Relaxed structures: P6422 TaSi2(0001) on I4/mcm CuAl2(110)

7 cells of TaSi2(0001) on 7 of CuAl2(110), with [5-1-40] along [1-1-5]; the film is strained by +2.6% and +0.5% in the plane and −0.4% along its normal. The learned potential PET-MAD placed the film on the substrate, for up to three pairs of terminations. DFT then relaxed up to 6 Å on each side of the interface, with the rest of the substrate held and the rest of the film rigid, and the same atoms of each slab alone.

The interface (84 Al, 42 Cu, 84 Si and 42 Ta atoms), relaxed in r2SCAN+rVV10:
252
Lattice="-11.9781 4.2355 0 -9.5824 -8.4711 0 0 0 38.4" pbc="T T F"
Al -14.377 -6.35 7.262
Al -9.586 -6.35 7.262
Al -16.773 -2.114 7.262
Al -11.981 -2.114 7.262
Al -7.19 -2.114 7.262
Al -2.399 -2.114 7.262
Al -9.586 2.121 7.262
Cu -20.363 -4.234 7.7
Cu -17.966 -4.235 7.697
Cu -15.572 -4.234 7.7
Cu -13.175 -4.235 7.697
Cu -10.781 -4.234 7.7
Cu -8.384 -4.235 7.697
Cu -5.989 -4.234 7.7
Cu -15.571 0 7.697
Cu -13.176 0.002 7.7
Cu -10.78 0 7.697
Cu -8.385 0.002 7.7
Cu -5.988 0 7.697
Cu -3.594 0.002 7.7
Cu -1.197 0 7.697
Al -11.978 -6.352 8.41
Al -7.187 -6.352 8.41
Al -14.374 -2.116 8.41
Al -9.583 -2.116 8.41
Al -4.792 -2.116 8.41
Al -11.978 2.119 8.41
Al -7.187 2.119 8.41
Al -9.584 -7.717 9.803
Al -19.166 -4.982 9.801
Al -14.375 -4.982 9.801
Al -9.584 -4.982 9.801
Al -16.77 -3.481 9.803
Al -11.979 -3.481 9.803
Al -7.188 -3.481 9.803
Al -16.771 -0.746 9.801
Al -11.98 -0.746 9.801
Al -7.188 -0.746 9.801
Al -2.397 -0.746 9.801
Al -14.375 0.754 9.803
Al -9.584 0.754 9.803
Al -4.792 0.754 9.803
Al -11.978 -6.353 11.136
Al -7.186 -6.353 11.136
Al -14.373 -2.117 11.136
Al -9.582 -2.117 11.136
Al -4.791 -2.117 11.136
Al -11.978 2.118 11.136
Al -7.186 2.118 11.136
Cu -20.363 -4.236 11.888
Cu -17.967 -4.236 11.888
Cu -15.571 -4.236 11.888
Cu -13.176 -4.236 11.888
Cu -10.78 -4.236 11.888
Cu -8.385 -4.236 11.888
Cu -5.989 -4.236 11.888
Cu -15.571 0 11.888
Cu -13.176 0 11.888
Cu -10.78 0 11.888
Cu -8.385 0 11.888
Cu -5.989 0 11.888
Cu -3.593 0 11.888
Cu -1.198 0 11.888
Al -14.374 -6.353 12.658
Al -9.582 -6.353 12.658
Al -16.769 -2.118 12.658
Al -11.978 -2.118 12.658
Al -7.187 -2.118 12.658
Al -2.396 -2.118 12.658
Al -9.582 2.118 12.658
Al -16.751 -5.056 13.947
Al -4.784 -3.443 13.948
Al -11.986 -4.998 13.987
Al -7.17 -4.956 13.983
Al -14.374 -3.459 13.973
Al -9.61 -3.472 13.999
Al -19.164 -3.45 13.957
Al -14.323 -0.753 13.99
Al -9.61 -0.756 13.984
Al -4.728 -0.764 14.007
Al -7.152 0.709 13.992
Al -11.975 0.79 14.012
Al -2.382 0.763 14.025
Al -11.977 3.511 14.022
Al -14.266 -6.445 15.345
Al -9.63 -6.273 15.329
Al -7.116 -2.168 15.277
Al -16.68 -2.099 15.252
Al -12.02 -2.074 15.304
Al -9.653 2.103 15.349
Al -2.27 -1.996 15.383
Cu -17.946 -4.298 16.017
Cu -15.562 -4.306 16.043
Cu -8.373 -0.04 16.038
Cu -15.502 0.136 15.977
Cu -13.229 -4.267 16.076
Cu -20.32 -4.211 16.124
Cu -8.357 -4.196 16.097
Cu -5.899 -4.222 16.113
Cu -5.948 -0.152 16.133
Cu -10.853 -4.241 16.166
Cu -10.78 0.045 16.199
Cu -3.526 -0.042 16.207
Cu -13.159 0.128 16.19
Cu -1.124 0.168 16.174
Al -19.081 -2.11 16.491
Al -9.639 -2.101 16.639
Al -14.366 -2.074 16.73
Al -7.166 2.026 16.676
Al -11.829 2.245 17.229
Al -12.149 -6.27 17.274
Al -4.754 -2.201 17.311
Al -16.762 -3.227 17.907
Al -7.327 -1.292 18.009
Al -16.307 -0.67 18.111
Al -9.08 -7.295 18.225
Al -12.361 -3.541 18.18
Al -12.036 -0.657 18.215
Al -4.98 0.584 18.191
Al -14.239 1.317 18.195
Al -14.873 -5.237 18.34
Al -18.945 -4.945 18.273
Al -9.707 -4.261 18.271
Al -6.944 -4.23 18.345
Al -9.395 0.718 18.251
Al -1.93 -0.127 18.408
Ta -13.027 -6.995 20.248
Si -11.318 -4.894 20.236
Si -9.626 -2.465 20.203
Si -15.044 -1.815 20.212
Si -17.865 -1.516 20.197
Si -6.277 1.776 20.242
Ta -11.679 2.646 20.236
Ta -8.574 -5.309 20.348
Si -14.034 -4.199 20.349
Si -19.497 -3.562 20.328
Ta -4.152 -3.379 20.297
Si -6.828 -2.796 20.308
Si -5.201 -0.821 20.258
Si -10.627 -0.071 20.322
Si -13.378 0.35 20.309
Si -8.923 2.198 20.329
Si -10.368 -7.345 20.356
Ta -16.811 -4.072 20.372
Ta -12.349 -2.164 20.433
Si -2.424 -1.366 20.389
Ta -7.918 -0.336 20.416
Si -14.431 -6.744 22.424
Si -10.308 2.37 22.448
Ta -8.941 -7.656 22.502
Si -11.693 -7.325 22.481
Si -7.188 -5.493 22.475
Si -9.975 -4.919 22.468
Ta -12.681 -4.616 22.502
Si -15.403 -4.307 22.494
Si -18.19 -3.734 22.5
Si -5.521 -3.137 22.474
Ta -8.249 -2.797 22.485
Si -10.932 -2.507 22.492
Si -13.766 -1.891 22.511
Ta -16.465 -1.597 22.459
Ta -3.8 -0.984 22.502
Si -6.505 -0.65 22.497
Si -9.304 -0.085 22.519
Ta -12.018 0.238 22.514
Si -14.745 0.533 22.469
Ta -7.566 2.049 22.528
Si -13.023 2.935 22.462
Si -8.001 -6.536 24.649
Ta -10.812 -6.128 24.646
Si -13.622 -5.723 24.649
Si -15.545 -0.494 24.649
Ta -5.67 0.537 24.65
Ta -13.899 1.739 24.639
Si -16.209 -5.327 24.668
Ta -19.032 -4.922 24.652
Ta -6.367 -4.313 24.651
Si -9.167 -3.906 24.655
Si -11.765 -3.513 24.661
Ta -14.578 -3.103 24.659
Si -17.382 -2.685 24.65
Si -4.729 -2.089 24.655
Si -7.321 -1.697 24.652
Ta -10.13 -1.287 24.663
Si -12.938 -0.876 24.663
Si -2.867 0.116 24.661
Si -8.492 0.943 24.668
Si -11.082 1.334 24.663
Si -12.263 3.965 24.663
Si -10.333 -7.487 26.824
Ta -13.038 -7.036 26.822
Ta -8.589 -5.22 26.822
Si -11.293 -4.767 26.83
Si -14.097 -4.462 26.824
Ta -16.802 -4.01 26.822
Si -19.507 -3.557 26.83
Ta -4.14 -3.405 26.822
Si -6.844 -2.952 26.83
Si -9.648 -2.646 26.824
Ta -12.353 -2.195 26.822
Si -15.058 -1.741 26.83
Si -17.862 -1.436 26.824
Si -2.395 -1.136 26.83
Si -5.199 -0.831 26.824
Ta -7.904 -0.38 26.822
Si -10.609 0.074 26.83
Si -13.413 0.379 26.824
Si -6.16 1.889 26.83
Si -8.964 2.194 26.824
Ta -11.669 2.646 26.822
Ta -8.934 -7.643 29.003
Si -11.649 -7.313 28.983
Si -7.2 -5.498 28.983
Si -9.978 -4.947 28.982
Ta -12.698 -4.618 29.003
Si -15.413 -4.288 28.983
Si -18.191 -3.737 28.982
Si -5.529 -3.132 28.982
Ta -8.249 -2.802 29.003
Si -10.964 -2.473 28.983
Si -13.742 -1.922 28.982
Ta -16.463 -1.592 29.003
Ta -3.8 -0.987 29.003
Si -6.515 -0.657 28.983
Si -9.293 -0.107 28.982
Ta -12.014 0.223 29.003
Si -14.729 0.553 28.983
Si -4.844 1.709 28.982
Ta -7.565 2.038 29.003
Si -10.28 2.368 28.983
Si -13.058 2.919 28.982
Ta -10.811 -6.128 31.05
Ta -19.025 -4.918 31.05
Ta -6.363 -4.313 31.05
Ta -14.576 -3.102 31.05
Ta -10.127 -1.287 31.05
Ta -5.678 0.528 31.05
Ta -13.891 1.738 31.05
Si -8.051 -6.457 31.175
Si -13.575 -5.799 31.177
Si -16.265 -5.247 31.175
Si -9.126 -3.984 31.177
Si -11.815 -3.431 31.175
Si -17.339 -2.774 31.177
Si -4.677 -2.169 31.177
Si -7.366 -1.616 31.175
Si -12.89 -0.958 31.177
Si -15.58 -0.406 31.175
Si -2.917 0.199 31.175
Si -8.441 0.857 31.177
Si -11.131 1.409 31.175
Si -12.206 3.882 31.177

The strained slab of P6422 TaSi2(0001) alone (84 Si and 42 Ta atoms), relaxed in r2SCAN+rVV10:
126
Lattice="-11.9781 4.2355 0 -9.5824 -8.4711 0 0 0 24" pbc="T T F"
Si -3.118 -1.126 6.005
Si -9.675 -7.512 6.065
Si -11.959 -4.814 6.061
Si -9.389 -2.525 6.402
Si -5.397 -0.802 6.448
Si -13.166 0.532 6.432
Si -14.231 -4.372 6.473
Si -19.342 -3.551 6.48
Si -6.882 -2.998 6.476
Si -14.997 -1.795 6.529
Si -17.878 -1.284 6.526
Si -10.71 -0.228 6.474
Si -6.197 1.83 6.542
Ta -13.125 -7.089 6.618
Ta -8.549 -5.144 6.635
Ta -4.146 -3.471 6.624
Ta -12.353 -2.279 6.647
Si -8.901 2.37 6.572
Ta -11.536 2.672 6.615
Ta -16.784 -3.967 6.7
Ta -7.936 -0.302 6.676
Ta -8.896 -7.612 8.705
Si -11.619 -7.315 8.657
Si -14.436 -6.747 8.741
Si -7.177 -5.475 8.741
Si -9.955 -4.933 8.713
Ta -12.687 -4.605 8.696
Si -5.529 -3.1 8.722
Si -10.906 -2.488 8.697
Si -13.715 -1.9 8.749
Ta -16.435 -1.583 8.745
Ta -3.788 -0.988 8.669
Si -14.664 0.563 8.681
Si -13.016 2.945 8.664
Si -15.391 -4.295 8.772
Si -18.177 -3.683 8.771
Ta -8.222 -2.759 8.776
Si -6.504 -0.652 8.757
Si -9.29 -0.057 8.764
Ta -11.969 0.217 8.779
Ta -7.546 2.073 8.793
Si -10.256 2.367 8.759
Si -7.993 -6.523 10.896
Ta -10.797 -6.123 10.9
Si -13.58 -5.712 10.889
Si -16.191 -5.308 10.93
Ta -18.998 -4.901 10.92
Ta -6.336 -4.295 10.916
Si -9.155 -3.908 10.897
Si -11.762 -3.498 10.884
Ta -14.555 -3.089 10.918
Si -17.355 -2.673 10.917
Si -4.679 -2.073 10.881
Si -7.292 -1.681 10.922
Ta -10.111 -1.283 10.917
Si -12.908 -0.876 10.914
Si -15.504 -0.453 10.891
Si -2.86 0.134 10.857
Ta -5.657 0.54 10.919
Si -8.461 0.938 10.924
Si -11.069 1.349 10.916
Ta -13.861 1.752 10.895
Si -12.226 3.967 10.87
Si -10.309 -7.476 13.079
Ta -13.014 -7.024 13.077
Ta -8.566 -5.209 13.077
Si -11.27 -4.756 13.085
Si -14.074 -4.45 13.079
Ta -16.779 -3.999 13.077
Si -19.483 -3.546 13.085
Ta -4.117 -3.394 13.077
Si -6.821 -2.941 13.085
Si -9.625 -2.635 13.079
Ta -12.33 -2.184 13.077
Si -15.034 -1.73 13.085
Si -17.838 -1.425 13.079
Si -2.372 -1.125 13.085
Si -5.176 -0.82 13.079
Ta -7.881 -0.368 13.077
Si -10.585 0.085 13.085
Si -13.389 0.39 13.079
Si -6.136 1.9 13.085
Si -8.94 2.205 13.079
Ta -11.646 2.657 13.077
Si -11.625 -7.302 15.238
Si -14.403 -6.751 15.237
Si -7.176 -5.487 15.238
Si -9.954 -4.936 15.237
Si -15.39 -4.277 15.238
Si -18.168 -3.726 15.237
Si -5.505 -3.121 15.237
Si -10.941 -2.462 15.238
Si -13.719 -1.911 15.237
Si -6.492 -0.646 15.238
Si -9.27 -0.095 15.237
Si -14.705 0.564 15.238
Si -10.256 2.379 15.238
Si -13.034 2.93 15.237
Ta -8.911 -7.632 15.258
Ta -12.675 -4.607 15.258
Ta -8.226 -2.791 15.258
Ta -16.44 -1.581 15.258
Ta -3.777 -0.976 15.258
Ta -11.991 0.234 15.258
Ta -7.542 2.049 15.258
Ta -10.788 -6.117 17.305
Ta -19.002 -4.907 17.305
Ta -6.339 -4.301 17.305
Ta -14.553 -3.091 17.305
Ta -10.104 -1.276 17.305
Ta -5.655 0.539 17.305
Ta -13.868 1.749 17.305
Si -8.027 -6.446 17.43
Si -13.551 -5.788 17.432
Si -16.241 -5.235 17.43
Si -9.103 -3.973 17.432
Si -11.792 -3.42 17.43
Si -17.316 -2.762 17.432
Si -4.654 -2.157 17.432
Si -7.343 -1.605 17.43
Si -12.867 -0.947 17.432
Si -15.557 -0.395 17.43
Si -2.894 0.21 17.43
Si -8.418 0.868 17.432
Si -11.108 1.421 17.43
Si -12.183 3.893 17.432

The interface (84 Al, 42 Cu, 84 Si and 42 Ta atoms), relaxed in r2SCAN+rVV10:
252
Lattice="-11.9781 4.2355 0 -9.5824 -8.4711 0 0 0 38.4" pbc="T T F"
Al -9.591 -7.723 7.283
Al -19.17 -4.974 7.282
Al -14.379 -4.974 7.282
Al -9.588 -4.974 7.282
Al -16.777 -3.487 7.283
Al -11.986 -3.487 7.283
Al -7.195 -3.487 7.283
Al -16.774 -0.738 7.282
Al -11.983 -0.738 7.282
Al -7.192 -0.738 7.282
Al -2.401 -0.738 7.282
Al -14.382 0.748 7.283
Al -9.591 0.748 7.283
Al -4.8 0.748 7.283
Al -11.982 -6.35 8.532
Al -7.191 -6.35 8.532
Al -14.378 -2.114 8.532
Al -9.587 -2.114 8.532
Al -4.796 -2.114 8.532
Al -11.982 2.121 8.532
Al -7.191 2.121 8.532
Cu -20.366 -4.23 9.418
Cu -17.971 -4.231 9.42
Cu -15.575 -4.23 9.418
Cu -13.18 -4.231 9.42
Cu -10.784 -4.23 9.418
Cu -8.389 -4.231 9.42
Cu -5.992 -4.23 9.418
Cu -15.576 0.005 9.42
Cu -13.179 0.005 9.418
Cu -10.784 0.005 9.42
Cu -8.388 0.005 9.418
Cu -5.993 0.005 9.42
Cu -3.597 0.005 9.418
Cu -1.202 0.005 9.42
Al -14.379 -6.348 10.121
Al -9.588 -6.348 10.121
Al -16.775 -2.112 10.121
Al -11.983 -2.112 10.121
Al -7.192 -2.112 10.121
Al -2.401 -2.112 10.121
Al -9.588 2.123 10.121
Al -16.771 -5.002 11.514
Al -11.98 -5.002 11.514
Al -7.189 -5.002 11.514
Al -19.168 -3.455 11.516
Al -14.377 -3.454 11.516
Al -9.586 -3.455 11.516
Al -4.794 -3.455 11.516
Al -14.376 -0.767 11.514
Al -9.585 -0.767 11.514
Al -4.793 -0.767 11.514
Al -11.981 0.781 11.516
Al -7.19 0.781 11.516
Al -2.399 0.781 11.516
Al -11.98 3.469 11.514
Al -14.374 -6.353 12.841
Al -9.582 -6.353 12.841
Al -16.769 -2.118 12.841
Al -11.978 -2.118 12.841
Al -7.187 -2.118 12.841
Al -2.396 -2.118 12.841
Al -9.582 2.118 12.841
Cu -15.57 0.001 13.548
Cu -17.973 -4.252 13.628
Cu -15.578 -4.252 13.581
Cu -13.168 -4.235 13.621
Cu -10.777 -4.236 13.636
Cu -8.389 -4.247 13.643
Cu -5.998 -4.241 13.607
Cu -13.164 0.002 13.614
Cu -10.778 0.015 13.642
Cu -8.391 0.01 13.641
Cu -6.003 0.009 13.616
Cu -3.588 0.023 13.568
Cu -1.191 0.019 13.619
Cu -20.361 -4.239 13.663
Al -14.375 -2.118 14.227
Al -4.789 -2.113 14.202
Al -9.585 -2.115 14.349
Al -11.982 -6.347 14.37
Al -19.152 -2.129 14.398
Al -11.992 2.128 14.408
Al -7.181 2.123 14.386
Al -16.753 -0.803 15.633
Al -14.373 0.81 15.642
Al -14.327 -4.979 15.709
Al -7.185 -3.582 15.743
Al -16.754 -3.495 15.699
Al -11.957 -3.471 15.749
Al -7.206 -0.749 15.744
Al -2.411 -0.741 15.671
Al -4.843 0.776 15.677
Al -9.598 -7.772 15.786
Al -9.596 -5.008 15.768
Al -19.151 -4.924 15.805
Al -11.982 -0.633 15.768
Al -9.569 0.784 15.775
Al -14.295 -2.099 16.811
Al -4.866 -2.118 16.773
Al -9.587 -2.11 16.975
Al -12.026 -6.284 17.056
Al -19.097 -2.172 17.086
Al -7.132 2.078 17.08
Al -12.049 2.17 17.1
Cu -15.557 0.019 17.585
Cu -15.519 -4.275 17.729
Cu -3.642 0.077 17.659
Cu -8.351 -4.359 17.944
Cu -5.922 -4.373 17.932
Cu -17.896 -4.189 17.942
Cu -1.278 -0.025 17.882
Cu -10.799 0.111 17.933
Cu -10.765 -4.174 18.04
Cu -13.153 -4.139 18.029
Cu -8.384 -0.06 18.04
Cu -5.997 -0.103 18.026
Al -7.158 -2.278 18.099
Al -12.003 -1.948 18.134
Cu -13.234 0.216 18.087
Al -9.68 -6.401 18.196
Cu -20.371 -4.241 18.183
Al -9.48 2.163 18.226
Al -16.445 -2.134 18.298
Al -2.783 -2.038 18.345
Al -14.379 -6.369 18.426
Si -9.123 -3.394 20.148
Si -10.099 -0.938 20.15
Si -9.831 -8.328 20.201
Si -18.967 -4.491 20.226
Si -6.32 -3.804 20.218
Ta -15.601 -0.061 20.245
Ta -8.024 -6.081 20.308
Si -10.776 -5.635 20.298
Si -13.572 -5.06 20.343
Ta -16.299 -4.868 20.291
Si -14.587 -2.699 20.28
Si -4.647 -1.668 20.331
Si -12.92 -0.587 20.271
Ta -2.913 0.456 20.269
Si -5.641 0.742 20.334
Si -8.423 1.277 20.299
Ta -11.187 1.724 20.298
Ta -11.836 -3.118 20.459
Si -17.397 -2.251 20.494
Ta -7.375 -1.224 20.462
Si -13.781 2.145 20.518
Si -9.452 -5.812 22.447
Ta -20.388 -4.298 22.444
Si -9.758 1.454 22.445
Ta -12.17 -5.506 22.489
Si -14.925 -5.194 22.474
Si -17.664 -4.63 22.47
Si -4.983 -4.016 22.468
Ta -7.716 -3.673 22.459
Si -10.393 -3.366 22.502
Si -13.255 -2.781 22.525
Si -18.711 -2.152 22.529
Si -5.961 -1.579 22.53
Si -8.82 -0.99 22.504
Ta -11.497 -0.681 22.466
Si -14.245 -0.345 22.477
Si -1.551 0.261 22.465
Si -4.281 0.827 22.465
Ta -7.038 1.147 22.493
Si -12.468 2.02 22.536
Ta -15.948 -2.495 22.563
Ta -3.265 -1.881 22.579
Ta -10.28 -7.016 24.648
Si -13.097 -6.608 24.66
Si -15.693 -6.228 24.663
Si -8.639 -4.791 24.651
Si -11.242 -4.405 24.656
Ta -14.066 -4.002 24.664
Si -16.885 -3.601 24.671
Si -19.479 -3.214 24.664
Si -4.216 -2.994 24.68
Si -6.806 -2.599 24.661
Ta -9.606 -2.18 24.681
Si -12.409 -1.766 24.66
Si -15.004 -1.376 24.679
Ta -17.82 -0.972 24.662
Si -2.324 -0.761 24.673
Ta -5.143 -0.359 24.665
Si -7.969 0.042 24.657
Si -10.569 0.43 24.654
Ta -13.373 0.844 24.663
Ta -8.931 2.654 24.651
Si -11.71 3.088 24.667
Si -9.809 -8.382 26.832
Ta -8.066 -6.115 26.83
Si -10.77 -5.662 26.838
Si -13.574 -5.356 26.832
Ta -16.279 -4.905 26.83
Si -18.983 -4.451 26.838
Si -6.321 -3.846 26.838
Si -9.125 -3.541 26.832
Ta -11.83 -3.09 26.83
Si -14.534 -2.636 26.838
Si -17.338 -2.331 26.832
Si -4.676 -1.726 26.832
Ta -7.381 -1.274 26.83
Si -10.085 -0.821 26.838
Si -12.89 -0.516 26.832
Ta -15.595 -0.064 26.83
Ta -2.932 0.541 26.83
Si -5.636 0.994 26.838
Si -8.441 1.299 26.832
Ta -11.146 1.751 26.83
Si -13.85 2.204 26.838
Si -9.455 -5.842 28.99
Ta -12.175 -5.512 29.011
Si -14.89 -5.183 28.991
Si -17.668 -4.632 28.99
Ta -20.389 -4.302 29.011
Si -5.006 -4.027 28.99
Ta -7.726 -3.697 29.011
Si -10.441 -3.367 28.991
Si -13.219 -2.817 28.99
Ta -15.94 -2.487 29.011
Si -18.654 -2.157 28.991
Ta -3.277 -1.882 29.011
Si -5.992 -1.552 28.991
Si -8.77 -1.001 28.99
Ta -11.491 -0.672 29.011
Si -14.206 -0.342 28.991
Si -1.543 0.263 28.991
Si -4.321 0.814 28.99
Ta -7.042 1.143 29.011
Si -9.757 1.473 28.991
Si -12.535 2.024 28.99
Ta -10.288 -7.022 31.058
Ta -14.053 -3.997 31.058
Ta -9.604 -2.182 31.058
Ta -17.817 -0.972 31.058
Ta -5.155 -0.367 31.058
Ta -13.368 0.844 31.058
Ta -8.919 2.659 31.058
Si -13.052 -6.694 31.185
Si -15.741 -6.141 31.183
Si -8.603 -4.878 31.185
Si -11.292 -4.326 31.183
Si -16.816 -3.668 31.185
Si -19.506 -3.116 31.183
Si -4.154 -3.063 31.185
Si -6.843 -2.511 31.183
Si -12.367 -1.853 31.185
Si -15.057 -1.301 31.183
Si -2.394 -0.696 31.183
Si -7.918 -0.038 31.185
Si -10.608 0.515 31.183
Si -11.683 2.987 31.185
